Relaxed structures from a DFT study of an adatom of As on free-standing monolayer arsenene (buckled honeycomb)

They can include metastable forms and reference structures, such as a clean host or a free molecule. Learned potentials proposed many of the starting structures, and made any amorphous part.

A slab (As73, charge +2, net moment 1 μB), relaxed in r2SCAN+rVV10:
73
Lattice="21.371 0 0 -10.6855 18.5078 0 0 0 17" pbc="T T F"
As 10.691 18.299 6.817
As -1.828 3.301 7.346
As 1.833 3.3 7.355
As -8.776 15.333 7.666
As 8.781 15.332 7.658
As 15.976 3.06 7.835
As -3.563 6.227 7.837
As 3.565 6.226 7.846
As 0.001 6.346 7.77
As 10.687 12.297 7.79
As -6.95 18.409 7.797
As 6.952 18.409 7.78
As 5.396 3.059 7.852
As 10.685 6.144 7.95
As 7.126 6.165 7.924
As 14.245 6.166 7.915
As 8.888 9.24 7.91
As 12.484 9.241 7.909
As 8.916 3.051 8.04
As 12.454 3.052 8.032
As -5.314 9.274 8.004
As 5.315 9.272 8.006
As -7.067 12.322 7.958
As 7.069 12.321 7.953
As -1.777 9.328 8.068
As 1.778 9.327 8.069
As -5.257 15.404 8.078
As 5.258 15.403 8.064
As -3.534 18.46 8.127
As 3.533 18.46 8.112
As -3.528 12.36 8.176
As 3.528 12.358 8.172
As -0.001 18.471 8.215
As 1.587 1.026 8.268
As 19.785 1.026 8.258
As 0 12.371 8.259
As -1.761 15.419 8.29
As 1.76 15.419 8.284
As 10.685 16.581 8.631
As -0.001 4.094 8.807
As 17.892 4.058 9.044
As 3.479 4.059 9.057
As 10.686 10.293 9.245
As 8.948 13.383 9.173
As 12.423 13.382 9.178
As -7.203 16.43 9.234
As 7.202 16.431 9.219
As 5.279 1.073 9.328
As 16.093 1.073 9.31
As 7.085 4.123 9.322
As 14.289 4.122 9.309
As -1.779 7.165 9.273
As 1.778 7.166 9.277
As 5.334 7.162 9.307
As 8.903 7.196 9.307
As 12.471 7.196 9.303
As 16.039 7.16 9.299
As 7.149 10.268 9.339
As 14.223 10.266 9.339
As 10.688 4.134 9.393
As 8.881 1.067 9.515
As 12.494 1.066 9.507
As 0 10.246 9.528
As -3.584 10.256 9.478
As 3.585 10.258 9.478
As -5.394 13.356 9.462
As 5.395 13.358 9.453
As -1.8 13.352 9.65
As 1.803 13.353 9.646
As -3.602 16.462 9.582
As 3.605 16.463 9.569
As 0.002 16.472 9.675
As -0.006 0.923 10.183

A slab (As73, net moment 1 μB), relaxed in r2SCAN+rVV10:
73
Lattice="21.371 0 0 -10.6855 18.5078 0 0 0 17" pbc="T T F"
As 7.106 0.012 6.649
As -5.329 9.236 6.638
As -3.52 12.31 6.628
As 14.224 12.348 6.641
As -1.737 15.399 6.634
As 8.863 3.1 6.666
As 12.486 3.083 6.737
As 14.255 6.146 6.73
As 10.647 6.187 6.67
As 12.428 9.278 6.655
As -5.365 15.435 6.676
As 0.019 18.501 6.652
As 7.061 6.186 6.84
As 8.855 9.295 6.837
As 0.06 12.302 6.835
As 5.251 3.097 6.944
As -1.719 9.175 6.886
As 10.626 12.41 6.939
As 1.876 15.406 6.896
As 3.521 0.02 7.039
As -3.536 6.141 6.99
As 1.787 9.2 7.049
As 5.322 9.263 7.001
As 12.425 15.447 7.043
As 3.593 18.495 6.997
As 3.503 6.135 7.128
As 3.608 12.356 7.052
As 7.121 12.404 7.127
As 16.078 3.052 7.209
As -0.013 6.011 7.348
As 5.468 15.509 7.354
As 1.684 3.019 7.525
As 8.909 15.538 7.526
As 17.858 0.099 7.916
As 19.526 2.984 7.916
As 8.907 1.015 7.994
As 10.653 4.122 8.029
As 12.441 7.219 8.022
As 14.258 10.282 7.981
As -5.317 13.336 7.98
As -3.526 16.439 7.986
As 12.368 1.044 8.131
As 8.919 7.187 8.129
As 15.963 7.271 8.12
As -3.594 10.292 8.052
As -1.802 13.374 8.051
As -0.028 16.469 8.064
As -10.677 18.506 8.093
As 5.457 0.981 8.206
As 7.159 4.097 8.159
As 14.131 4.179 8.224
As 10.715 10.256 8.151
As 12.562 13.286 8.204
As 5.38 7.19 8.349
As -0.033 10.308 8.294
As 7.147 10.251 8.348
As 1.738 13.376 8.299
As -7.006 16.382 8.258
As -1.861 7.25 8.434
As 3.561 10.278 8.402
As 3.473 16.491 8.444
As 3.654 4.114 8.548
As 1.792 7.221 8.543
As 5.326 13.34 8.546
As 8.948 13.283 8.546
As 15.724 1.071 8.672
As 17.619 4.351 8.668
As 2.136 0.967 8.851
As 10.909 16.178 8.853
As 0.042 4.165 9.023
As 7.096 16.385 9.026
As 18.673 1.553 9.76
As 20.689 0.384 10.372

A slab (As73, net moment 1 μB), relaxed in r2SCAN+rVV10:
73
Lattice="21.371 0 0 -10.6855 18.5078 0 0 0 17" pbc="T T F"
As -0.002 6.134 6.65
As 3.564 6.137 6.626
As 14.245 6.119 6.649
As 17.802 6.136 6.622
As -5.354 9.272 6.626
As -1.787 9.303 6.603
As 1.784 9.303 6.608
As 5.348 9.273 6.639
As 7.117 6.12 6.655
As 10.68 6.124 6.667
As 8.913 9.275 6.737
As 12.447 9.274 6.731
As 8.887 3.017 6.844
As 12.475 3.016 6.844
As -0.002 12.411 6.826
As 5.308 2.991 6.943
As 16.056 2.99 6.943
As -3.602 12.434 6.885
As 3.596 12.433 6.895
As 1.777 3.029 7.041
As 19.588 3.024 7.043
As -7.137 12.375 7
As 7.129 12.375 7.01
As -0.004 18.483 7.016
As -1.824 15.455 7.06
As 1.819 15.455 7.065
As -3.621 18.471 7.141
As 3.614 18.469 7.146
As 10.681 12.405 7.231
As -5.485 15.491 7.366
As 5.479 15.49 7.373
As -7.229 18.454 7.543
As 7.222 18.455 7.549
As 9.012 15.423 7.942
As 12.351 15.414 7.938
As -1.793 7.231 7.952
As 1.787 7.23 7.955
As 5.328 7.201 7.975
As 8.893 7.163 8.022
As 12.471 7.163 8.018
As 16.036 7.202 7.966
As -3.567 10.243 8.036
As 3.56 10.243 8.047
As -0.003 10.253 8.027
As -0.002 0.011 8.12
As 10.682 4.131 8.131
As 7.084 10.183 8.13
As 14.282 10.182 8.118
As 3.578 4.236 8.197
As 7.125 4.152 8.154
As 14.238 4.152 8.152
As 17.787 4.235 8.195
As -0.003 4.25 8.247
As 10.682 10.147 8.231
As -1.774 13.317 8.294
As 1.765 13.318 8.299
As 8.915 1.065 8.361
As 12.447 1.064 8.363
As -5.335 13.266 8.444
As -0.004 16.45 8.416
As 5.328 13.267 8.454
As 5.391 1.109 8.559
As 15.972 1.11 8.563
As -3.533 16.446 8.558
As 3.527 16.446 8.565
As 8.785 13.085 8.693
As 12.583 13.079 8.688
As 1.908 1.368 8.865
As 19.459 1.366 8.871
As -7.054 16.462 9.044
As 7.048 16.463 9.052
As 10.682 15.393 9.78
As 10.707 17.722 10.397

A slab (As73, net moment 1 μB), relaxed in r2SCAN+rVV10:
73
Lattice="21.371 0 0 -10.6855 18.5078 0 0 0 17" pbc="T T F"
As -0.004 0.145 6.799
As -8.777 15.342 6.802
As 8.772 15.344 6.83
As 3.584 0.009 6.918
As 7.145 0.001 7.02
As 17.805 0.002 7.002
As -1.791 3.107 6.989
As 1.795 3.111 6.973
As 5.358 3.096 7.017
As 0.001 6.179 7.021
As 3.571 6.175 7.032
As -1.784 9.25 7.044
As 5.347 9.245 7.046
As 1.783 9.252 7.032
As -7.106 12.314 6.993
As -3.551 12.331 7.026
As 0.001 12.337 7.035
As 3.552 12.33 7.021
As 7.1 12.304 6.996
As 10.688 12.329 7
As -5.311 15.417 6.979
As -1.769 15.423 7.039
As 5.303 15.416 6.998
As 10.696 0.002 7.072
As 14.249 0.002 7.069
As 8.919 3.089 7.069
As 12.472 3.086 7.096
As 16.027 3.085 7.075
As 7.134 6.172 7.067
As 10.693 6.168 7.093
As 14.25 6.167 7.099
As 17.803 6.166 7.066
As 8.91 9.249 7.064
As 12.47 9.248 7.073
As 16.026 9.246 7.068
As 1.777 15.427 7.052
As 10.67 16.441 7.932
As 1.773 1.01 8.272
As 19.637 1.01 8.326
As 8.895 13.388 8.333
As 12.475 13.41 8.328
As 7.141 16.427 8.334
As -7.142 16.45 8.276
As 5.328 1.017 8.353
As 8.9 1.025 8.427
As 16.053 1.014 8.424
As 0.006 4.103 8.359
As 3.564 4.108 8.381
As 7.121 4.107 8.424
As 17.828 4.102 8.425
As -1.77 7.194 8.414
As 1.783 7.195 8.399
As 5.338 7.194 8.423
As -3.557 10.287 8.417
As 0.003 10.28 8.404
As 3.559 10.281 8.403
As 7.119 10.286 8.414
As 10.687 10.305 8.421
As 14.25 10.298 8.426
As -5.346 13.372 8.366
As -1.779 13.364 8.405
As 1.782 13.36 8.406
As 5.342 13.362 8.369
As -0.003 16.444 8.43
As 3.566 16.44 8.418
As -3.562 16.451 8.388
As 12.474 1.022 8.455
As 10.686 4.11 8.461
As 14.257 4.107 8.466
As 8.905 7.202 8.45
As 12.469 7.204 8.465
As 16.039 7.2 8.454
As 10.377 16.285 10.201

A slab (As73, net moment 3 μB), relaxed in r2SCAN+rVV10:
73
Lattice="21.371 0 0 -10.6855 18.5078 0 0 0 17" pbc="T T F"
As 3.578 0.011 6.846
As 21.354 0.011 6.843
As 12.466 15.405 6.846
As 7.129 0 6.923
As 10.687 0.001 6.942
As 14.244 0.001 6.938
As 17.802 -0.001 6.918
As -1.783 3.092 6.92
As 5.344 3.092 6.925
As 8.906 3.088 6.944
As 12.465 3.087 6.948
As 16.025 3.088 6.938
As 1.78 3.155 6.892
As -3.564 6.173 6.944
As -0.007 6.179 6.929
As 3.567 6.179 6.931
As 7.124 6.173 6.948
As -5.343 9.253 6.946
As -1.784 9.255 6.936
As 1.78 9.257 6.933
As 5.344 9.254 6.938
As 8.903 9.252 6.948
As 12.465 9.253 6.945
As -7.12 12.335 6.925
As -3.559 12.331 6.929
As 0 12.339 6.931
As 3.56 12.338 6.93
As 7.119 12.33 6.928
As 10.68 12.335 6.924
As -5.285 15.391 6.893
As -1.772 15.425 6.927
As 1.78 15.426 6.931
As 5.332 15.425 6.923
As 8.846 15.391 6.89
As 10.685 6.171 6.953
As 14.245 6.171 6.95
As 1.779 0.977 8.23
As -7.174 16.481 8.234
As 10.731 16.48 8.23
As 5.326 1.019 8.272
As 8.901 1.027 8.307
As 12.466 1.028 8.314
As 16.031 1.027 8.302
As 19.604 1.019 8.268
As 0 4.12 8.287
As 3.558 4.121 8.29
As 7.119 4.11 8.31
As 10.684 4.113 8.32
As 14.248 4.113 8.317
As 17.812 4.11 8.305
As -1.782 7.205 8.31
As 1.78 7.198 8.3
As 5.342 7.206 8.313
As 8.904 7.199 8.322
As 12.466 7.2 8.322
As 16.028 7.198 8.319
As -3.557 10.281 8.311
As 0 10.284 8.303
As 3.561 10.285 8.304
As 7.118 10.282 8.312
As 10.685 10.288 8.31
As 14.246 10.288 8.31
As -5.337 13.367 8.289
As -1.782 13.369 8.297
As 1.78 13.369 8.3
As 5.342 13.369 8.296
As 8.897 13.368 8.288
As 12.465 13.387 8.272
As -3.557 16.447 8.288
As 0.005 16.449 8.306
As 3.556 16.45 8.304
As 7.117 16.448 8.284
As -8.903 17.481 10.157

A slab (As73, net moment 1 μB), relaxed in r2SCAN+rVV10:
73
Lattice="21.371 0 0 -10.6855 18.5078 0 0 0 17" pbc="T T F"
As 1.758 3.235 6.801
As -7.016 18.431 6.81
As 10.533 18.432 6.822
As 5.345 3.098 6.933
As 8.902 3.09 7.04
As 19.564 3.092 6.991
As -0.031 6.198 6.989
As 3.555 6.2 6.984
As 7.116 6.184 7.034
As 1.76 9.268 7.032
As 5.329 9.264 7.045
As 3.539 12.34 7.044
As -5.345 15.404 7.007
As -1.793 15.42 7.048
As 5.308 15.418 7.023
As 8.858 15.391 6.99
As 12.449 15.417 7.001
As -3.551 18.506 6.999
As 7.06 18.504 6.987
As 10.673 0.004 7.057
As 14.218 0.007 7.055
As 12.452 3.09 7.081
As 16.005 3.091 7.062
As 10.676 6.177 7.08
As 14.229 6.175 7.095
As 17.785 6.176 7.068
As -1.808 9.258 7.071
As 8.891 9.26 7.077
As 12.45 9.257 7.097
As 16.008 9.258 7.1
As -3.586 12.337 7.08
As -0.026 12.34 7.06
As 7.104 12.332 7.051
As 10.669 12.337 7.065
As 14.23 12.337 7.079
As 1.756 15.426 7.05
As 1.741 1.02 7.93
As 5.3 1.031 8.291
As 19.584 1.008 8.322
As 0.021 4.098 8.321
As 3.529 4.098 8.282
As -7.14 16.499 8.335
As 10.652 16.478 8.326
As 8.882 1.033 8.409
As 12.444 1.025 8.44
As 16.013 1.022 8.412
As 7.085 4.107 8.371
As 10.661 4.115 8.441
As 17.812 4.102 8.413
As -1.786 7.19 8.422
As 1.762 7.19 8.367
As 5.321 7.198 8.396
As 8.88 7.197 8.438
As -0.013 10.281 8.425
As 3.541 10.284 8.412
As 7.097 10.285 8.433
As -5.365 13.385 8.437
As -1.799 13.375 8.435
As 1.763 13.369 8.42
As 5.319 13.371 8.41
As 8.878 13.377 8.413
As 12.445 13.394 8.423
As 3.543 16.45 8.413
As -3.589 16.461 8.386
As -0.02 16.453 8.425
As 7.102 16.453 8.362
As 14.235 4.111 8.454
As 12.447 7.2 8.466
As 16.016 7.195 8.462
As -3.575 10.287 8.46
As 10.664 10.292 8.455
As 14.227 10.292 8.467
As 1.446 0.858 10.199

A slab (As73, charge +1), relaxed in r2SCAN+rVV10:
73
Lattice="21.371 0 0 -10.6855 18.5078 0 0 0 17" pbc="T T F"
As 10.687 18.33 6.827
As -1.818 3.228 7.119
As 1.818 3.227 7.116
As -0.002 6.324 7.203
As 8.8 15.351 7.338
As 3.589 6.186 7.394
As 17.782 6.188 7.41
As 10.69 12.299 7.401
As -8.795 15.351 7.354
As 7.131 6.14 7.545
As 8.896 9.225 7.491
As 12.482 9.227 7.506
As -5.329 9.263 7.545
As -1.798 9.334 7.505
As 1.793 9.333 7.49
As 5.33 9.262 7.515
As 7.082 12.32 7.524
As 5.382 3.029 7.59
As 15.99 3.033 7.592
As 10.688 6.124 7.595
As 14.242 6.142 7.56
As -7.078 12.32 7.554
As 8.913 3.043 7.744
As 12.459 3.045 7.744
As -3.545 12.383 7.701
As -0.003 12.4 7.73
As 3.542 12.383 7.67
As -5.292 15.441 7.748
As 5.293 15.442 7.716
As -7.026 18.45 7.663
As 7.028 18.453 7.65
As 3.556 18.482 7.844
As -1.774 15.45 7.896
As 1.769 15.45 7.881
As -3.556 18.479 7.861
As -0.002 18.488 7.903
As 1.546 1.065 8.289
As 19.827 1.063 8.287
As 0.001 4.186 8.484
As 10.684 16.477 8.491
As 3.473 4.107 8.737
As 17.9 4.103 8.744
As -1.748 7.187 8.725
As 1.753 7.189 8.714
As 10.683 10.282 8.833
As 8.937 13.355 8.785
As 12.429 13.356 8.802
As 5.314 7.184 8.858
As 8.896 7.204 8.914
As 12.472 7.203 8.925
As 16.058 7.181 8.88
As 0.003 10.244 8.94
As 3.568 10.261 8.936
As 7.13 10.255 8.885
As 14.239 10.254 8.913
As 7.084 4.142 9.003
As 14.287 4.139 9.01
As -3.564 10.259 8.964
As -5.385 13.337 9.048
As 5.385 13.336 9.013
As -7.227 16.386 8.979
As 7.224 16.383 8.957
As 5.294 1.08 9.119
As 16.077 1.074 9.11
As 10.685 4.144 9.076
As 8.888 1.063 9.225
As 12.486 1.06 9.219
As -1.791 13.33 9.168
As 1.797 13.33 9.151
As 3.601 16.435 9.226
As -3.598 16.438 9.252
As 0.003 16.448 9.3
As -0.001 1.184 10.173

A slab (As73, charge +1), relaxed in r2SCAN+rVV10:
73
Lattice="21.371 0 0 -10.6855 18.5078 0 0 0 17" pbc="T T F"
As -6.977 18.441 6.862
As -3.45 18.487 6.871
As 8.95 3.13 7.045
As 5.32 3.163 7.011
As -5.319 15.313 7.13
As -1.723 15.334 7.144
As 0.081 18.495 7.133
As 7.116 6.25 7.243
As 10.711 6.231 7.318
As 12.528 3.111 7.381
As 3.516 6.219 7.44
As -3.54 12.248 7.405
As 1.833 15.378 7.424
As 1.681 3.174 7.479
As 5.331 9.299 7.51
As 8.893 9.328 7.465
As 12.462 9.296 7.496
As 0.024 12.258 7.479
As 14.226 12.355 7.472
As 12.47 15.4 7.547
As 14.264 0 7.569
As -0.005 0.188 7.595
As 14.275 6.174 7.586
As 1.743 9.193 7.621
As 16.032 9.232 7.577
As 3.563 12.308 7.588
As 10.671 12.412 7.612
As -1.764 9.153 7.686
As 7.109 12.392 7.671
As 5.327 15.435 7.78
As 8.682 15.471 7.777
As 16.061 3.082 7.907
As -0.067 6.028 7.868
As 17.812 6.127 7.856
As 5.454 1.005 8.217
As 17.79 0.047 8.258
As 8.9 1.025 8.353
As 19.482 2.904 8.411
As 7.131 4.078 8.429
As -3.526 16.497 8.361
As 2.167 0.957 8.462
As -6.951 16.563 8.503
As 3.674 4.067 8.641
As 10.617 4.11 8.589
As -0.057 16.475 8.569
As 12.348 1.029 8.708
As 8.891 7.178 8.697
As -5.29 13.413 8.712
As -1.788 13.407 8.704
As 5.386 7.165 8.759
As 12.407 7.21 8.83
As 10.649 16.548 8.789
As 3.556 10.239 8.949
As -3.57 10.301 8.933
As 7.126 10.257 8.924
As 10.675 10.289 8.891
As 14.233 10.32 8.883
As 1.736 13.37 8.87
As 14.109 4.14 8.987
As 1.837 7.14 9.013
As 15.956 7.248 9.047
As 0 10.291 8.986
As 12.523 13.382 8.957
As 3.426 16.463 8.964
As 5.279 13.318 9.057
As 8.914 13.37 9.074
As 15.754 1.014 9.247
As -1.789 7.197 9.214
As 0.177 4.005 9.315
As 17.659 4.23 9.433
As 6.999 16.342 9.362
As 21.13 0.242 10.027
As 18.862 1.199 10.138

A slab (As73, charge +1, net moment 2 μB), relaxed in r2SCAN+rVV10:
73
Lattice="21.371 0 0 -10.6855 18.5078 0 0 0 17" pbc="T T F"
As 1.782 3.294 6.843
As -6.948 18.41 6.84
As 10.512 18.409 6.83
As 19.552 3.112 7.041
As 12.467 15.377 7.042
As 5.381 3.111 7.057
As 8.922 3.081 7.216
As 16.007 3.082 7.199
As -3.564 6.196 7.222
As -0.002 6.242 7.211
As 3.565 6.241 7.22
As 7.125 6.195 7.24
As 10.683 6.174 7.247
As 14.245 6.175 7.238
As 12.464 9.254 7.25
As -7.107 12.323 7.221
As 10.667 12.322 7.223
As -5.287 15.385 7.187
As 8.848 15.383 7.18
As -3.503 18.478 7.183
As 7.063 18.477 7.168
As 12.464 3.074 7.257
As -5.33 9.263 7.283
As -1.77 9.279 7.347
As 8.889 9.261 7.294
As -3.536 12.333 7.335
As 7.096 12.33 7.338
As -1.752 15.403 7.342
As 5.311 15.401 7.336
As 0.014 18.487 7.309
As 3.544 18.487 7.301
As 1.781 9.289 7.378
As 5.332 9.278 7.358
As 0.009 12.341 7.422
As 3.551 12.34 7.424
As 1.779 15.408 7.4
As 1.78 1.032 7.781
As 5.299 1.03 8.39
As 19.63 1.031 8.375
As 0.017 4.068 8.394
As 3.54 4.068 8.403
As -7.151 16.488 8.385
As 10.709 16.489 8.379
As 7.099 4.095 8.545
As 17.832 4.095 8.526
As 12.466 13.401 8.534
As 8.888 1.043 8.615
As 16.045 1.044 8.6
As 10.679 4.116 8.616
As 14.256 4.116 8.607
As -1.79 7.172 8.642
As 8.908 7.186 8.639
As 12.467 7.196 8.62
As 16.025 7.185 8.625
As 10.696 10.29 8.634
As 14.237 10.289 8.629
As -5.368 13.378 8.628
As 8.928 13.38 8.627
As -3.584 16.466 8.618
As 7.144 16.468 8.607
As 12.467 1.045 8.67
As 1.778 7.17 8.654
As 5.349 7.172 8.656
As -3.58 10.276 8.707
As 7.14 10.278 8.716
As -0.01 16.468 8.737
As 3.572 16.469 8.732
As -0.009 10.27 8.774
As 3.567 10.271 8.779
As -1.799 13.373 8.755
As 1.78 13.373 8.807
As 5.359 13.376 8.755
As 1.771 1.049 10.17

A slab (As73, charge +1), relaxed in r2SCAN+rVV10:
73
Lattice="21.371 0 0 -10.6855 18.5078 0 0 0 17" pbc="T T F"
As 8.906 3.107 6.839
As -3.571 18.487 6.825
As 0.012 18.488 6.83
As -1.78 15.357 6.903
As 5.284 3.098 7.032
As 12.526 3.1 7.041
As 7.107 6.212 7.003
As 10.703 6.213 7.01
As -3.577 12.277 7.12
As 0.015 12.278 7.117
As -5.404 15.379 7.075
As 1.843 15.38 7.076
As 3.522 6.163 7.237
As 5.345 9.297 7.187
As 8.905 9.321 7.175
As 12.464 9.296 7.197
As -7.122 18.482 7.199
As 3.561 18.484 7.207
As 14.285 6.164 7.253
As -1.783 9.17 7.328
As 1.765 9.2 7.275
As 16.04 9.202 7.286
As 3.598 12.34 7.254
As 14.21 12.34 7.26
As 7.152 12.421 7.432
As 10.656 12.42 7.434
As -0.049 6.052 7.597
As 17.85 6.056 7.608
As 5.442 15.474 7.577
As 12.366 15.474 7.577
As 1.706 3.067 7.67
As 16.102 3.07 7.682
As 8.905 15.544 7.911
As 0.029 0.036 8.203
As 17.78 0.033 8.202
As 8.904 1.014 8.164
As 5.475 1.011 8.347
As 7.164 4.102 8.292
As 10.643 4.102 8.298
As -3.523 16.467 8.262
As -0.038 16.466 8.265
As 12.335 1.011 8.355
As 19.584 2.893 8.417
As 8.902 7.175 8.41
As -1.781 13.388 8.404
As 5.392 7.198 8.492
As 12.413 7.198 8.505
As -5.3 13.372 8.515
As 1.738 13.37 8.513
As 3.712 4.144 8.645
As 7.126 10.25 8.622
As 10.68 10.25 8.627
As -3.562 10.305 8.614
As 0.002 10.303 8.609
As 3.568 10.264 8.604
As 14.238 10.267 8.615
As -6.992 16.463 8.63
As 3.431 16.462 8.633
As 14.095 4.144 8.658
As 1.845 7.195 8.732
As 15.961 7.2 8.747
As 5.285 13.317 8.784
As 12.522 13.319 8.787
As -1.78 7.256 8.899
As 2.182 0.995 8.954
As 15.63 0.994 8.961
As 8.904 13.298 8.957
As 0.208 4.242 9.292
As 17.6 4.246 9.302
As 7.001 16.331 9.318
As 10.808 16.332 9.318
As -0.599 1.317 10.174
As 18.408 1.311 10.175

A slab (As73, charge +1, net moment 2 μB), relaxed in HSE06:
73
Lattice="21.3954 0 0 -10.6977 18.5289 0 0 0 17" pbc="T T F"
As 1.782 3.281 6.821
As -6.961 18.43 6.83
As 10.525 18.432 6.833
As 5.389 3.11 7.009
As 19.571 3.11 7.019
As 12.48 15.397 7.012
As -0.006 6.245 7.139
As 3.569 6.244 7.134
As -5.292 15.407 7.148
As 8.937 3.08 7.177
As 12.481 3.075 7.238
As 16.025 3.081 7.187
As -3.572 6.197 7.172
As 7.138 6.198 7.161
As 10.7 6.176 7.192
As 14.262 6.175 7.197
As -5.337 9.271 7.217
As 8.904 9.271 7.211
As 12.481 9.262 7.185
As -7.115 12.339 7.164
As 10.681 12.339 7.163
As 8.858 15.408 7.152
As -3.504 18.5 7.154
As 7.07 18.5 7.164
As -1.775 9.29 7.264
As 1.782 9.302 7.28
As 5.34 9.291 7.258
As -3.541 12.351 7.268
As 0.009 12.362 7.346
As 3.556 12.363 7.345
As 7.106 12.352 7.266
As -1.753 15.427 7.299
As 5.319 15.428 7.303
As 0.017 18.512 7.289
As 3.55 18.512 7.293
As 1.783 15.435 7.36
As 1.783 1.029 7.779
As 3.553 4.087 8.346
As 5.313 1.038 8.357
As 19.65 1.037 8.365
As 0.015 4.088 8.35
As -7.155 16.496 8.356
As 10.722 16.497 8.358
As 7.107 4.109 8.483
As 17.854 4.108 8.494
As 12.48 13.405 8.479
As 8.898 1.048 8.582
As 16.063 1.047 8.591
As 10.688 4.127 8.574
As 14.271 4.127 8.58
As -1.788 7.189 8.566
As 1.784 7.187 8.56
As 5.355 7.188 8.557
As 8.914 7.199 8.559
As 12.479 7.209 8.562
As 16.046 7.199 8.567
As -3.58 10.287 8.627
As 7.145 10.286 8.621
As 10.706 10.297 8.557
As 14.254 10.299 8.56
As -5.37 13.387 8.567
As 8.937 13.385 8.568
As -3.586 16.481 8.578
As 7.152 16.48 8.584
As 12.479 1.047 8.652
As -0.006 10.281 8.678
As 3.572 10.28 8.675
As -1.799 13.382 8.687
As 1.783 13.38 8.734
As 5.364 13.381 8.687
As -0.01 16.482 8.699
As 3.575 16.481 8.702
As 1.78 1.049 10.179

A slab (As73, charge +1), relaxed in HSE06:
73
Lattice="21.3954 0 0 -10.6977 18.5289 0 0 0 17" pbc="T T F"
As -6.988 18.463 6.853
As -3.46 18.507 6.876
As 8.957 3.14 7.036
As 5.316 3.175 7.009
As 0.076 18.517 7.134
As 7.116 6.266 7.24
As -5.335 15.329 7.178
As -1.739 15.351 7.179
As 10.723 6.249 7.327
As 12.541 3.123 7.385
As 1.818 15.396 7.436
As 1.678 3.196 7.494
As 3.509 6.237 7.458
As 5.327 9.317 7.519
As 8.9 9.348 7.477
As 12.476 9.316 7.543
As -3.558 12.267 7.478
As 0.006 12.273 7.525
As 14.239 12.372 7.548
As 14.274 0.005 7.571
As -0.012 0.243 7.574
As 14.29 6.192 7.626
As 3.55 12.322 7.604
As 10.684 12.432 7.643
As 12.487 15.414 7.576
As 1.729 9.206 7.66
As 16.046 9.249 7.653
As 7.107 12.411 7.677
As -1.781 9.17 7.754
As 5.315 15.452 7.778
As 8.656 15.484 7.756
As 16.077 3.095 7.933
As -0.078 6.04 7.913
As 17.827 6.137 7.918
As 5.452 1.013 8.208
As 17.799 0.052 8.258
As 8.906 1.035 8.343
As 2.17 0.967 8.447
As 19.498 2.902 8.446
As 7.136 4.089 8.416
As -3.539 16.533 8.383
As -6.971 16.61 8.52
As 3.679 4.08 8.644
As 10.622 4.119 8.582
As -0.064 16.505 8.579
As 12.355 1.037 8.703
As 8.893 7.191 8.694
As 10.629 16.606 8.698
As 5.39 7.18 8.759
As -5.304 13.443 8.777
As -1.795 13.435 8.752
As 12.407 7.219 8.857
As 7.125 10.275 8.925
As 10.671 10.306 8.916
As 14.236 10.332 8.949
As 1.733 13.393 8.889
As 14.113 4.144 9.003
As 1.837 7.149 9.042
As -3.582 10.32 9.005
As -0.004 10.309 9.034
As 3.555 10.255 8.964
As 12.519 13.407 9.006
As 3.419 16.489 8.961
As 15.964 7.251 9.104
As 5.274 13.337 9.056
As 8.908 13.4 9.074
As 15.765 1.016 9.25
As 0.173 4.006 9.339
As -1.796 7.206 9.27
As 6.991 16.365 9.349
As 17.671 4.222 9.474
As 21.15 0.203 10.014
As 18.885 1.172 10.147

A slab (As73, net moment 1 μB), relaxed in HSE06:
73
Lattice="21.3954 0 0 -10.6977 18.5289 0 0 0 17" pbc="T T F"
As 7.111 0.021 6.614
As 10.723 0.003 6.638
As -3.529 12.322 6.61
As 14.233 12.36 6.629
As -1.739 15.421 6.601
As -5.379 15.456 6.641
As 8.875 3.114 6.66
As 10.661 6.2 6.692
As 16.055 9.243 6.656
As 12.439 9.288 6.674
As 12.505 3.096 6.764
As 7.069 6.201 6.843
As 14.271 6.155 6.773
As 8.864 9.308 6.849
As 0.059 12.316 6.819
As 5.253 3.11 6.928
As -1.726 9.184 6.896
As 10.632 12.425 6.94
As 1.882 15.429 6.882
As 3.517 0.029 7.018
As 14.302 -0.001 7.02
As -3.547 6.145 7.035
As 5.326 9.278 7.005
As 3.612 12.373 7.048
As 12.427 15.471 7.03
As 3.503 6.148 7.128
As 1.786 9.213 7.052
As 7.127 12.42 7.132
As 16.095 3.063 7.267
As -0.018 6.022 7.367
As 5.474 15.531 7.359
As 1.678 3.03 7.529
As 8.913 15.56 7.536
As -5.327 13.361 7.949
As -3.535 16.463 7.94
As 17.876 0.106 7.958
As 8.911 1.017 7.966
As 19.538 2.99 7.972
As 10.657 4.128 8.038
As 12.45 7.234 8.047
As -3.6 10.314 8.049
As 14.271 10.305 7.983
As -1.807 13.398 8.019
As -0.033 16.491 8.034
As 0 0.004 8.115
As 12.375 1.045 8.137
As 7.161 4.103 8.145
As 8.924 7.2 8.137
As 5.462 0.985 8.173
As 15.979 7.29 8.152
As 10.724 10.275 8.157
As 12.575 13.31 8.187
As -7.017 16.406 8.224
As 14.139 4.188 8.266
As 5.382 7.202 8.346
As -0.036 10.329 8.286
As 7.15 10.267 8.349
As 1.735 13.397 8.279
As 3.562 10.296 8.397
As 3.472 16.508 8.439
As 3.657 4.121 8.536
As 1.794 7.235 8.544
As -1.862 7.267 8.454
As 8.955 13.302 8.544
As 5.327 13.359 8.541
As 15.738 1.071 8.711
As 17.636 4.363 8.722
As 2.141 0.972 8.838
As 10.922 16.198 8.848
As 0.051 4.177 9.039
As 7.098 16.397 9.036
As 18.689 1.549 9.804
As 20.733 0.412 10.399
